Relaxed point defects in Co10GaB3 (Fm-3m)

Each is one defect in a periodic cell, named by the atoms that it adds and removes. Nearby atoms may have rearranged, and its site needn't be the most stable one. Unless it was free, the lattice is the bulk crystal's, which may come from another functional.

One interstitial H atom (B12Co40Ga4H, net moment 50.4 μB), relaxed in r2SCAN with the lattice free:
57
Lattice="5.1864 -5.1864 0.0004 -5.1831 -5.1831 0 -0.0004 0.0004 -10.3727" pbc="T T T"
H 0.711 -0.726 -9.662
Co -1.22 -6.432 -9.151
Co -1.21 -3.987 -9.155
Co 1.235 -3.977 -9.151
Co 1.233 -6.43 -9.14
Co -0.036 -8.625 -8.609
Co -3.429 -5.153 -8.619
Co 3.428 -5.162 -8.609
Co -0.044 -1.769 -8.619
B 0.008 -5.205 -8.107
Ga -2.574 -2.623 -7.807
Ga 2.58 -2.594 -7.791
B 0.012 -0.027 -7.454
Co 0.006 -6.931 -6.918
Co -1.738 -5.205 -6.931
Co 1.733 -5.203 -6.918
Co 0.008 -3.46 -6.931
Co -3.951 -3.968 -6.421
Co 3.955 -3.97 -6.417
Co -1.23 -1.247 -6.421
Co 1.229 -1.243 -6.41
B 0.008 -8.118 -5.188
Co -1.734 -6.939 -5.188
Co 1.747 -6.944 -5.191
B -2.916 -5.196 -5.189
B 2.92 -5.205 -5.188
Co -1.733 -3.465 -5.188
Co 1.741 -3.463 -5.188
B -0.002 -2.281 -5.189
Co -3.955 -3.972 -3.962
Co 3.957 -3.971 -3.954
Co -1.226 -1.242 -3.962
Co 1.232 -1.246 -3.969
Co 0.006 -6.937 -3.456
Co -1.728 -5.205 -3.458
Co 1.739 -5.203 -3.456
Co 0.007 -3.469 -3.458
B 0.019 -0.033 -2.908
Ga -2.583 -2.614 -2.586
Ga 2.579 -2.594 -2.578
B 0.007 -5.205 -2.274
Co -0.01 -8.644 -1.755
Co -3.421 -5.175 -1.771
Co 3.447 -5.187 -1.755
Co -0.023 -1.777 -1.771
Co -1.215 -6.433 -1.223
Co 1.232 -6.429 -1.234
Co -1.215 -3.983 -1.232
Co 1.236 -3.983 -1.223
B 0.025 -7.483 0.001
B -2.285 -5.203 -0.007
B 2.286 -5.222 0.001
Co 3.445 -3.459 -0.008
Co -3.427 -3.442 -0.019
B 0.006 -2.912 -0.007
Co -1.756 -1.77 -0.019
Co 1.752 -1.766 -0.044

One interstitial He atom (B24Co80Ga8He, net moment 102.1 μB), relaxed in r2SCAN with the lattice free:
113
Lattice="0 10.373 0 -10.373 0 0 0 0 10.373" pbc="T T T"
B -7.525 0 0
B -2.848 0 0
He 0 0 0
Co -8.586 1.787 0
Co -1.787 1.787 0
B -5.187 2.268 0
B 0 2.848 0
Co -6.908 3.465 0
Co -3.465 3.465 0
B -8.105 5.187 0
B -2.268 5.187 0
Co -6.908 6.908 0
Co -3.465 6.908 0
B 0 7.525 0
B -5.187 8.105 0
Co -8.586 8.586 0
Co -1.787 8.586 0
Co -6.41 1.223 1.223
Co -3.963 1.223 1.223
Co -9.15 3.963 1.223
Co -1.223 3.963 1.223
Co -9.15 6.41 1.223
Co -1.223 6.41 1.223
Co -6.41 9.15 1.223
Co -3.963 9.15 1.223
Co -5.187 3.446 1.744
Co -6.927 5.187 1.744
Co -3.446 5.187 1.744
Co -5.187 6.927 1.744
Co -8.586 0 1.787
Co -1.787 0 1.787
Co 0 1.787 1.787
Co 0 8.586 1.787
B -5.187 0 2.268
B 0 5.187 2.268
Ga -7.799 2.574 2.574
Ga -2.574 2.574 2.574
Ga -7.799 7.799 2.574
Ga -2.574 7.799 2.574
B 0 0 2.848
B -5.187 5.187 2.926
Co -5.187 1.744 3.446
Co -8.629 5.187 3.446
Co -1.744 5.187 3.446
Co -5.187 8.629 3.446
Co -6.908 0 3.465
Co -3.465 0 3.465
Co 0 3.465 3.465
Co 0 6.908 3.465
Co -9.15 1.223 3.963
Co -1.223 1.223 3.963
Co -6.42 3.953 3.953
Co -3.953 3.953 3.953
Co -6.42 6.42 3.953
Co -3.953 6.42 3.953
Co -9.15 9.15 3.963
Co -1.223 9.15 3.963
B -8.105 0 5.187
B -2.268 0 5.187
Co -6.927 1.744 5.187
Co -3.446 1.744 5.187
B 0 2.268 5.187
B -5.187 2.926 5.187
Co -8.629 3.446 5.187
Co -1.744 3.446 5.187
B -7.448 5.187 5.187
B -2.926 5.187 5.187
Co -8.629 6.927 5.187
Co -1.744 6.927 5.187
B -5.187 7.448 5.187
B 0 8.105 5.187
Co -6.927 8.629 5.187
Co -3.446 8.629 5.187
Co -9.15 1.223 6.41
Co -1.223 1.223 6.41
Co -6.42 3.953 6.42
Co -3.953 3.953 6.42
Co -6.42 6.42 6.42
Co -3.953 6.42 6.42
Co -9.15 9.15 6.41
Co -1.223 9.15 6.41
Co -6.908 0 6.908
Co -3.465 0 6.908
Co -5.187 1.744 6.927
Co 0 3.465 6.908
Co -8.629 5.187 6.927
Co -1.744 5.187 6.927
Co 0 6.908 6.908
Co -5.187 8.629 6.927
B -5.187 5.187 7.448
B 0 0 7.525
Ga -7.799 2.574 7.799
Ga -2.574 2.574 7.799
Ga -7.799 7.799 7.799
Ga -2.574 7.799 7.799
B -5.187 0 8.105
B 0 5.187 8.105
Co -8.586 0 8.586
Co -1.787 0 8.586
Co 0 1.787 8.586
Co -5.187 3.446 8.629
Co -6.927 5.187 8.629
Co -3.446 5.187 8.629
Co -5.187 6.927 8.629
Co 0 8.586 8.586
Co -6.41 1.223 9.15
Co -3.963 1.223 9.15
Co -9.15 3.963 9.15
Co -1.223 3.963 9.15
Co -9.15 6.41 9.15
Co -1.223 6.41 9.15
Co -6.41 9.15 9.15
Co -3.963 9.15 9.15

One interstitial P atom (B24Co80Ga8P, net moment 102.2 μB), relaxed in r2SCAN with the lattice free:
113
Lattice="0 10.3757 0 -10.3757 0 0 0 0 10.3757" pbc="T T T"
Co -6.419 1.227 1.222
Co -3.978 1.227 1.222
Co -9.157 3.966 1.222
Co -1.239 3.966 1.222
Co -9.157 6.407 1.222
Co -1.239 6.407 1.222
Co -6.419 9.145 1.222
Co -3.978 9.145 1.222
Co -5.198 3.448 1.737
Co -6.936 5.186 1.737
Co -3.46 5.186 1.737
Co -5.198 6.925 1.737
Co -0.01 1.766 1.761
Co -0.01 8.607 1.761
Co -8.619 10.374 1.761
Co -1.778 10.374 1.761
B -0.01 5.186 2.265
B -5.198 10.374 2.265
Ga -7.812 2.573 2.568
Ga -2.585 2.573 2.568
Ga -7.812 7.8 2.568
Ga -2.585 7.8 2.568
B -5.198 5.186 2.924
B -0.01 10.374 2.92
Co -5.198 1.742 3.443
Co -0.01 3.452 3.447
Co -8.642 5.186 3.443
Co -1.754 5.186 3.443
Co -0.01 6.92 3.447
Co -5.198 8.631 3.443
Co -6.932 10.374 3.447
Co -3.464 10.374 3.447
Co -6.432 3.952 3.947
Co -3.964 3.952 3.947
Co -6.432 6.421 3.947
Co -3.964 6.421 3.947
Co -9.157 1.227 3.961
Co -1.239 1.227 3.961
Co -9.157 9.145 3.961
Co -1.239 9.145 3.961
Co -6.936 1.742 5.181
Co -3.46 1.742 5.181
B -0.01 2.27 5.181
B -5.198 2.929 5.181
Co -8.642 3.448 5.181
Co -1.754 3.448 5.181
B -7.456 5.186 5.181
B -2.941 5.186 5.181
Co -8.642 6.925 5.181
Co -1.754 6.925 5.181
B -5.198 7.444 5.181
B -0.01 8.102 5.181
Co -6.936 8.631 5.181
Co -3.46 8.631 5.181
B -8.114 10.374 5.181
B -2.282 10.374 5.181
Co -9.157 1.227 6.402
Co -1.239 1.227 6.402
Co -6.432 3.952 6.415
Co -3.964 3.952 6.415
Co -6.432 6.421 6.415
Co -3.964 6.421 6.415
Co -9.157 9.145 6.402
Co -1.239 9.145 6.402
Co -5.198 1.742 6.919
Co -0.01 3.452 6.915
Co -8.642 5.186 6.919
Co -1.754 5.186 6.919
Co -0.01 6.92 6.915
Co -5.198 8.631 6.919
Co -6.932 10.374 6.915
Co -3.464 10.374 6.915
B -5.198 5.186 7.439
B -0.01 10.374 7.443
Ga -7.812 2.573 7.795
Ga -2.585 2.573 7.795
Ga -7.812 7.8 7.795
Ga -2.585 7.8 7.795
B -0.01 5.186 8.097
B -5.198 10.374 8.097
Co -0.01 1.766 8.602
Co -5.198 3.448 8.625
Co -6.936 5.186 8.625
Co -3.46 5.186 8.625
Co -5.198 6.925 8.625
Co -0.01 8.607 8.602
Co -8.619 10.374 8.602
Co -1.778 10.374 8.602
Co -6.419 1.227 9.14
Co -3.978 1.227 9.14
Co -9.157 3.966 9.14
Co -1.239 3.966 9.14
Co -9.157 6.407 9.14
Co -1.239 6.407 9.14
Co -6.419 9.145 9.14
Co -3.978 9.145 9.14
Co -8.619 1.766 10.369
Co -1.778 1.766 10.369
B -5.198 2.27 10.369
B -0.01 2.925 10.369
Co -6.932 3.452 10.369
Co -3.464 3.452 10.369
B -8.114 5.186 10.369
B -2.282 5.186 10.369
Co -6.932 6.92 10.369
Co -3.464 6.92 10.369
B -0.01 7.448 10.369
B -5.198 8.102 10.369
Co -8.619 8.607 10.369
Co -1.778 8.607 10.369
B -7.46 10.374 10.369
B -2.937 10.374 10.369
P -0.01 10.374 10.369

One interstitial F atom (B24Co80FGa8, net moment 103.8 μB), relaxed in r2SCAN with the lattice free:
113
Lattice="0.0043 10.3811 0.0043 -10.3811 -0.0043 0.0043 -0.0043 0.0043 10.3811" pbc="T T T"
Co -8.596 1.797 0.035
Co -8.616 8.617 0.01
Co -1.796 8.597 0.035
Co -1.781 1.782 0.089
Co -6.417 1.225 1.224
Co -3.974 1.225 1.233
Co -9.136 3.974 1.24
Co -1.224 3.975 1.233
Co -9.149 6.419 1.227
Co -1.224 6.418 1.224
Co -6.417 9.15 1.227
Co -3.973 9.137 1.24
Co -5.186 3.449 1.746
Co -6.925 5.191 1.746
Co -3.448 5.187 1.746
Co -5.19 6.926 1.746
Co -10.341 1.797 1.781
Co -10.366 8.617 1.76
Co -1.796 10.343 1.781
Co -8.616 10.367 1.76
B -10.377 5.194 2.283
B -5.193 10.378 2.283
Ga -7.776 2.59 2.6
Ga -2.594 2.595 2.585
Ga -7.78 7.781 2.596
Ga -2.589 7.777 2.6
B -0.008 0.009 2.898
B -5.186 5.187 2.924
Co -5.192 1.744 3.448
Co -1.743 5.193 3.448
Co -6.921 0 3.455
Co -3.47 0.002 3.469
Co -0.001 3.471 3.469
Co -8.63 5.191 3.451
Co 0.001 6.922 3.455
Co -5.19 8.631 3.451
Co -9.152 1.225 3.959
Co -1.229 1.23 3.956
Co -6.414 3.961 3.962
Co -3.957 3.958 3.964
Co -6.416 6.417 3.96
Co -3.96 6.415 3.962
Co -9.149 9.15 3.959
Co -1.224 9.153 3.959
Co -6.929 1.744 5.184
Co -3.446 1.745 5.186
B -10.38 2.27 5.191
B -5.187 2.921 5.189
Co -8.63 3.449 5.19
Co -1.744 3.447 5.186
B -7.452 5.187 5.19
B -2.919 5.188 5.189
Co -8.63 6.926 5.186
Co -1.743 6.93 5.184
B -5.186 7.453 5.19
B -10.377 8.094 5.183
Co -6.925 8.631 5.186
Co -3.448 8.631 5.19
B -8.093 10.378 5.183
B -2.268 10.381 5.191
Co -9.143 1.225 6.402
Co -1.218 1.219 6.402
Co -3.946 3.947 6.43
Co -6.412 3.958 6.419
Co -6.414 6.415 6.417
Co -3.957 6.413 6.419
Co -9.136 9.137 6.403
Co -1.224 9.144 6.402
Co -6.907 0.002 6.906
Co -3.474 0.009 6.902
Co -5.19 1.745 6.93
Co -0.008 3.475 6.902
Co -8.63 5.187 6.928
Co -1.744 5.191 6.93
Co -0.001 6.908 6.906
Co -5.186 8.631 6.928
B -10.373 10.374 7.418
B -5.187 5.188 7.457
Ga -7.791 2.595 7.782
Ga -2.567 2.568 7.81
Ga -7.776 7.777 7.787
Ga -2.594 7.792 7.782
B -10.38 5.187 8.108
B -5.186 10.381 8.108
Co -10.287 1.782 8.595
Co -5.19 3.447 8.632
Co -6.929 5.193 8.634
Co -3.446 5.191 8.632
Co -5.192 6.93 8.634
Co -10.341 8.597 8.581
Co -8.596 10.342 8.581
Co -1.781 10.288 8.595
Co -6.421 1.23 9.147
Co -1.229 6.422 9.147
Co -3.974 1.219 9.158
Co -9.143 3.975 9.152
Co -1.218 3.975 9.158
Co -9.152 6.418 9.152
Co -3.974 9.144 9.152
Co -6.417 9.153 9.152
F -0.273 0.274 10.103
B -7.478 0.009 10.368
B -5.19 2.274 10.377
B -10.377 2.964 10.385
Co -6.907 3.471 10.375
Co -3.474 3.475 10.368
B -8.097 5.198 10.381
B -2.273 5.191 10.377
Co -6.921 6.922 10.377
Co -3.47 6.908 10.375
B -0.008 7.479 10.368
B -5.197 8.098 10.381
B -2.963 10.378 10.385

One interstitial O atom (B24Co80Ga8O, net moment 104.6 μB), relaxed in r2SCAN with the lattice free:
113
Lattice="0 10.3986 0 -10.3986 0 0 0 0 10.3754" pbc="T T T"
Co -8.645 1.747 0.011
Co -1.752 1.747 0.011
Co -6.949 3.443 0.011
Co -3.448 3.443 0.011
Co -6.949 6.949 0.011
Co -3.448 6.949 0.011
Co -8.645 8.645 0.011
Co -1.752 8.645 0.011
Co -6.426 1.224 1.215
Co -3.971 1.224 1.215
Co -9.17 3.968 1.243
Co -1.228 3.968 1.243
Co -9.17 6.424 1.243
Co -1.228 6.424 1.243
Co -6.426 9.168 1.215
Co -3.971 9.168 1.215
Co 0.001 1.745 1.726
Co -5.199 3.454 1.721
Co -6.947 5.196 1.726
Co -3.45 5.196 1.726
Co -5.199 6.938 1.721
Co 0.001 8.647 1.726
Co -8.656 10.395 1.721
Co -1.741 10.395 1.721
B 0.001 5.196 2.315
B -5.199 10.395 2.262
Ga -7.789 2.587 2.585
Ga -2.608 2.587 2.585
Ga -7.789 7.805 2.585
Ga -2.608 7.805 2.585
B -5.199 5.196 2.897
B 0.001 10.395 2.897
Co -5.199 1.74 3.424
Co 0.001 3.438 3.449
Co -8.64 5.196 3.449
Co -1.757 5.196 3.449
Co 0.001 6.954 3.449
Co -5.199 8.652 3.424
Co -6.942 10.395 3.424
Co -3.455 10.395 3.424
Co -9.166 1.217 3.942
Co -1.231 1.217 3.942
Co -6.419 3.964 3.942
Co -3.978 3.964 3.942
Co -6.419 6.428 3.942
Co -3.978 6.428 3.942
Co -9.166 9.175 3.942
Co -1.231 9.175 3.942
Co -8.604 3.402 5.116
Co -1.794 3.402 5.116
Co -8.604 6.99 5.116
Co -1.794 6.99 5.116
Co -6.923 1.721 5.183
Co -3.475 1.721 5.183
B 0.001 2.255 5.166
B -5.199 2.901 5.163
B -7.457 5.196 5.166
B -2.94 5.196 5.166
B -5.199 7.491 5.163
B 0.001 8.137 5.166
Co -6.923 8.671 5.183
Co -3.475 8.671 5.183
B -8.103 10.395 5.163
B -2.294 10.395 5.163
Co -9.162 1.21 6.406
Co -1.235 1.21 6.406
Co -6.412 3.96 6.406
Co -3.985 3.96 6.406
Co -6.412 6.432 6.406
Co -3.985 6.432 6.406
Co -9.162 9.182 6.406
Co -1.235 9.182 6.406
O 0.001 5.196 6.653
Co -5.199 1.743 6.924
Co 0.001 3.269 6.936
Co -8.471 5.196 6.936
Co -1.927 5.196 6.936
Co 0.001 7.123 6.936
Co -5.199 8.649 6.924
Co -6.945 10.395 6.924
Co -3.452 10.395 6.924
B -5.199 5.196 7.47
B 0.001 10.395 7.47
Ga -7.809 2.607 7.769
Ga -2.588 2.607 7.769
Ga -7.809 7.785 7.769
Ga -2.588 7.785 7.769
B 0.001 5.196 8.127
B -5.199 10.395 8.101
Co -5.199 3.441 8.639
Co -5.199 6.951 8.639
Co -8.643 10.395 8.639
Co -1.754 10.395 8.639
Co 0.001 1.704 8.67
Co -6.906 5.196 8.67
Co -3.491 5.196 8.67
Co 0.001 8.688 8.67
Co -6.432 1.23 9.131
Co -3.965 1.23 9.131
Co -6.432 9.162 9.131
Co -3.965 9.162 9.131
Co -9.161 3.959 9.164
Co -1.236 3.959 9.164
Co -9.161 6.433 9.164
Co -1.236 6.433 9.164
B -5.199 2.263 10.365
B 0.001 2.926 10.37
B -8.128 5.196 10.37
B -2.269 5.196 10.37
B 0.001 7.466 10.37
B -5.199 8.129 10.365
B -7.465 10.395 10.365
B -2.933 10.395 10.365

One interstitial S atom (B24Co80Ga8S, net moment 103.1 μB), relaxed in r2SCAN with the lattice free:
113
Lattice="0 10.3842 0.0001 -10.3843 0 0 0 0.0001 10.3842" pbc="T T T"
Co -6.421 1.229 1.223
Co -3.984 1.228 1.223
Co -9.165 3.972 1.223
Co -1.24 3.972 1.223
Co -9.165 6.409 1.223
Co -1.241 6.409 1.224
Co -6.421 9.153 1.223
Co -3.984 9.153 1.223
Co -5.203 3.451 1.742
Co -6.942 5.191 1.742
Co -3.463 5.191 1.742
Co -5.203 6.93 1.742
Co -0.011 1.788 1.783
Co -0.012 8.593 1.783
Co -8.606 10.383 1.783
Co -1.8 10.383 1.783
B -0.01 5.19 2.268
B -5.202 10.382 2.268
Ga -7.817 2.576 2.571
Ga -2.588 2.576 2.571
Ga -7.817 7.805 2.571
Ga -2.588 7.805 2.571
B -5.202 5.191 2.928
B -0.01 10.383 2.93
Co -5.203 1.747 3.446
Co -8.646 5.191 3.446
Co -1.759 5.191 3.446
Co -5.203 8.635 3.446
Co -6.926 -0.001 3.462
Co -3.479 -0.001 3.462
Co -0.011 3.467 3.462
Co -0.011 6.914 3.462
Co -9.165 1.228 3.967
Co -1.24 1.228 3.967
Co -6.437 3.956 3.951
Co -3.968 3.956 3.951
Co -6.437 6.425 3.951
Co -3.968 6.425 3.951
Co -9.165 9.153 3.967
Co -1.24 9.153 3.967
Co -6.942 1.747 5.186
Co -3.463 1.747 5.186
B -0.01 2.273 5.185
B -5.202 2.933 5.185
Co -8.646 3.451 5.186
Co -1.759 3.451 5.186
B -7.46 5.191 5.185
B -2.945 5.191 5.185
Co -8.646 6.93 5.186
Co -1.759 6.93 5.186
B -5.202 7.449 5.185
B -0.01 8.108 5.185
Co -6.942 8.634 5.186
Co -3.463 8.635 5.186
B -8.12 10.383 5.185
B -2.285 10.383 5.185
Co -9.165 1.229 6.404
Co -1.241 1.229 6.404
Co -6.437 3.956 6.42
Co -3.968 3.956 6.42
Co -6.437 6.425 6.42
Co -3.968 6.425 6.42
Co -9.165 9.153 6.404
Co -1.24 9.153 6.404
Co -6.926 -0.001 6.909
Co -3.479 -0.001 6.908
Co -5.203 1.747 6.925
Co -0.011 3.467 6.908
Co -8.646 5.191 6.925
Co -1.759 5.191 6.925
Co -0.011 6.914 6.909
Co -5.203 8.634 6.925
B -5.202 5.19 7.443
B -0.011 10.383 7.44
Ga -7.817 2.576 7.8
Ga -2.588 2.577 7.8
Ga -7.817 7.805 7.8
Ga -2.588 7.805 7.8
B -0.01 5.191 8.103
B -5.202 10.383 8.103
Co -8.606 -0.001 8.588
Co -1.8 -0.001 8.588
Co -0.012 1.788 8.588
Co -5.203 3.451 8.629
Co -6.942 5.191 8.629
Co -3.463 5.191 8.629
Co -5.203 6.93 8.629
Co -0.012 8.594 8.588
Co -6.421 1.229 9.148
Co -3.984 1.228 9.147
Co -9.165 3.972 9.148
Co -1.24 3.972 9.147
Co -9.165 6.41 9.148
Co -1.24 6.409 9.148
Co -6.421 9.153 9.148
Co -3.984 9.153 9.148
Co -8.606 1.788 10.378
Co -1.8 1.788 10.378
B -5.202 2.273 10.377
B -0.01 2.935 10.378
Co -6.926 3.467 10.378
Co -3.479 3.467 10.378
B -8.12 5.191 10.377
B -2.285 5.19 10.377
Co -6.926 6.914 10.378
Co -3.479 6.914 10.378
B -0.011 7.446 10.378
B -5.202 8.108 10.378
Co -8.606 8.594 10.378
Co -1.8 8.593 10.378
B -7.457 10.383 10.378
B -2.946 10.383 10.378
S -0.005 10.38 10.375

One interstitial Cl atom (B24ClCo80Ga8, net moment 103.3 μB), relaxed in r2SCAN with the lattice free:
113
Lattice="0 10.3932 0 -10.402 0 0 0 0 10.3932" pbc="T T T"
Co -6.436 1.223 1.218
Co -4.003 1.236 1.231
Co -9.174 3.979 1.225
Co -1.232 3.978 1.22
Co -9.174 6.411 1.225
Co -1.232 6.413 1.22
Co -6.436 9.167 1.218
Co -4.003 9.154 1.231
Co -5.216 3.455 1.747
Co -6.95 5.195 1.746
Co -3.462 5.195 1.75
Co -5.216 6.935 1.747
Co -10.365 1.82 1.815
Co -10.365 8.57 1.815
Co -8.598 10.392 1.809
Co -1.843 10.392 1.825
B -0.007 5.195 2.273
B -5.21 10.392 2.274
Ga -7.82 2.58 2.575
Ga -2.582 2.577 2.572
Ga -7.82 7.81 2.575
Ga -2.582 7.813 2.572
B -5.206 5.195 2.931
B -10.396 10.392 2.905
Co -5.216 1.752 3.45
Co -8.651 5.195 3.449
Co -1.759 5.195 3.449
Co -5.216 8.638 3.45
Co -0.004 3.481 3.476
Co -0.004 6.909 3.476
Co -6.925 10.392 3.473
Co -3.498 10.392 3.486
Co -9.174 1.231 3.974
Co -1.232 1.225 3.972
Co -6.442 3.961 3.956
Co -3.969 3.958 3.953
Co -6.442 6.429 3.956
Co -3.969 6.432 3.953
Co -9.174 9.16 3.974
Co -1.232 9.165 3.972
Co -6.95 1.751 5.19
Co -3.462 1.755 5.19
B -0.007 2.279 5.19
B -5.206 2.936 5.19
Co -8.651 3.454 5.19
Co -1.759 3.454 5.19
B -7.468 5.195 5.19
B -2.948 5.195 5.19
Co -8.651 6.936 5.19
Co -1.759 6.936 5.19
B -5.206 7.454 5.19
B -0.007 8.112 5.19
Co -6.95 8.639 5.19
Co -3.462 8.635 5.19
B -8.126 10.392 5.19
B -2.286 10.392 5.19
Co -9.174 1.231 6.406
Co -1.232 1.225 6.407
Co -6.442 3.961 6.424
Co -3.969 3.958 6.427
Co -6.442 6.429 6.424
Co -3.969 6.432 6.427
Co -9.174 9.16 6.406
Co -1.232 9.165 6.407
Co -5.216 1.752 6.93
Co -0.004 3.481 6.904
Co -8.651 5.195 6.931
Co -1.759 5.195 6.931
Co -0.004 6.909 6.904
Co -5.216 8.638 6.93
Co -6.925 10.392 6.907
Co -3.498 10.392 6.894
B -5.206 5.195 7.449
B -10.396 10.392 7.475
Ga -7.82 2.58 7.805
Ga -2.582 2.577 7.808
Ga -7.82 7.81 7.805
Ga -2.582 7.813 7.808
B -0.007 5.195 8.106
B -5.21 10.392 8.106
Co -10.365 1.82 8.565
Co -5.216 3.455 8.633
Co -6.95 5.195 8.634
Co -3.462 5.195 8.63
Co -5.216 6.935 8.633
Co -10.365 8.57 8.565
Co -8.598 10.392 8.571
Co -1.843 10.392 8.554
Co -4.003 1.236 9.149
Co -4.003 9.154 9.149
Co -6.436 1.223 9.162
Co -9.174 3.979 9.154
Co -1.232 3.978 9.16
Co -9.174 6.411 9.154
Co -1.232 6.413 9.16
Co -6.436 9.167 9.162
Co -8.598 1.814 10.387
Co -1.843 1.831 10.387
B -5.21 2.279 10.387
B -10.396 2.91 10.387
Co -6.925 3.479 10.387
Co -3.498 3.492 10.387
B -8.126 5.195 10.387
B -2.286 5.195 10.387
Co -6.925 6.912 10.387
Co -3.498 6.899 10.387
B -10.396 7.48 10.387
B -5.21 8.111 10.387
Co -8.598 8.576 10.387
Co -1.843 8.56 10.387
B -7.557 10.392 10.387
B -3.028 10.392 10.387
Cl -0.387 10.392 10.387

One interstitial N atom (B24Co80Ga8N, net moment 102.7 μB), relaxed in r2SCAN with the lattice free:
113
Lattice="0 10.3774 0 -10.3874 0 0 0 0 10.3874" pbc="T T T"
Co -6.439 1.204 1.239
Co -3.947 1.204 1.239
Co -9.169 3.966 1.219
Co -1.217 3.966 1.219
Co -9.166 6.421 1.223
Co -1.22 6.421 1.223
Co -6.419 9.138 1.219
Co -3.967 9.138 1.219
Co 0.001 1.738 1.742
Co 0.001 8.638 1.741
Co -8.645 10.366 1.743
Co -1.741 10.366 1.743
Co -5.193 3.448 1.842
Co -6.984 5.235 1.784
Co -3.402 5.235 1.784
Co -5.193 6.948 1.761
B 0.001 5.198 2.271
B -5.193 10.374 2.263
Ga -7.779 2.623 2.579
Ga -2.607 2.623 2.579
Ga -7.781 7.769 2.581
Ga -2.605 7.769 2.581
B 0.001 0.004 2.926
B -5.193 5.211 2.884
Co 0.001 3.445 3.439
Co 0.001 6.937 3.448
Co -6.943 10.366 3.445
Co -3.443 10.366 3.445
Co -5.193 1.717 3.472
Co -8.658 5.177 3.459
Co -1.728 5.177 3.459
Co -5.193 8.65 3.455
Co -9.152 1.237 3.953
Co -1.234 1.237 3.953
Co -6.419 3.966 3.969
Co -3.967 3.966 3.969
Co -6.422 6.421 3.966
Co -3.964 6.421 3.966
Co -9.155 9.148 3.955
Co -1.231 9.148 3.955
B -8.126 0.004 5.187
B -2.26 0.004 5.187
Co -6.942 1.738 5.187
Co -3.444 1.738 5.187
B 0.001 2.262 5.187
B -5.193 2.914 5.187
Co -8.639 3.445 5.187
Co -1.747 3.445 5.187
B -7.471 5.198 5.187
B -2.915 5.198 5.187
Co -8.648 6.937 5.187
Co -1.738 6.937 5.187
B -5.193 7.46 5.187
B 0.001 8.113 5.187
Co -6.941 8.638 5.187
Co -3.445 8.638 5.187
Co -9.152 1.236 6.421
Co -1.234 1.237 6.421
Co -6.419 3.966 6.405
Co -3.967 3.966 6.405
Co -6.422 6.421 6.408
Co -3.964 6.421 6.408
Co -9.155 9.148 6.419
Co -1.231 9.148 6.419
Co -5.193 1.717 6.902
Co 0.001 3.445 6.935
Co -8.658 5.177 6.915
Co -1.728 5.177 6.915
Co 0.001 6.937 6.926
Co -5.193 8.65 6.919
Co -6.943 10.366 6.929
Co -3.443 10.366 6.929
B 0.001 0.004 7.448
B -5.193 5.211 7.49
Ga -7.779 2.623 7.795
Ga -2.607 2.623 7.795
Ga -7.781 7.769 7.793
Ga -2.605 7.769 7.793
B 0.001 5.198 8.103
B -5.193 10.374 8.111
Co -5.193 3.448 8.532
Co 0.001 1.738 8.632
Co -6.984 5.235 8.59
Co -3.402 5.235 8.59
Co -5.193 6.948 8.613
Co 0.001 8.638 8.633
Co -8.645 10.366 8.631
Co -1.741 10.366 8.631
Co -6.439 1.204 9.135
Co -3.947 1.204 9.135
Co -9.169 3.966 9.155
Co -1.217 3.966 9.155
Co -9.166 6.421 9.151
Co -1.22 6.421 9.151
Co -6.419 9.138 9.155
Co -3.967 9.138 9.155
Co -8.672 1.717 10.381
Co -1.714 1.717 10.381
B -5.193 2.201 10.381
B 0.001 2.914 10.381
Co -7.042 3.448 10.381
Co -3.344 3.448 10.381
N -5.193 3.698 10.381
B -8.084 5.211 10.381
B -2.302 5.211 10.381
Co -6.961 6.948 10.381
Co -3.425 6.948 10.381
B 0.001 7.46 10.381
B -5.193 8.027 10.381
Co -8.655 8.65 10.381
Co -1.731 8.65 10.381
B -7.463 10.374 10.381
B -2.923 10.374 10.381
